Relaxed crystal structures

Li2MgSiO4 (Pc), relaxed in r2SCAN:
{"group": "Pn", "cell": {"a": 6.25, "b": 5.341, "c": 4.906, "beta": 90.22}, "sites": [["Si", "2a", 0.125, 0.8288, 0], ["Mg", "2a", 0.3712, 0.3317, -0.0085], ["Li", "2a", 0.1241, 0.1546, 0.4913], ["Li", "2a", 0.3766, 0.6801, 0.4922], ["O", "2a", 0.1233, 0.8199, 0.3331], ["O", "2a", 0.9089, 0.684, 0.8908], ["O", "2a", 0.1274, 0.1197, 0.8959], ["O", "2a", 0.3399, 0.683, 0.8926]]}

Li2MgSiO4 (I-4), relaxed in r2SCAN:
{"group": "I-4", "cell": {"a": 4.403, "c": 8.464}, "sites": [["Si", "2a", 0, 0, 0], ["Li", "2b", 0, 0, 0.5], ["Mg", "2c", 0, 0.5, 0.25], ["Li", "2d", 0, 0.5, 0.75], ["O", "8g", 0.2129, 0.216, 0.1126]]}
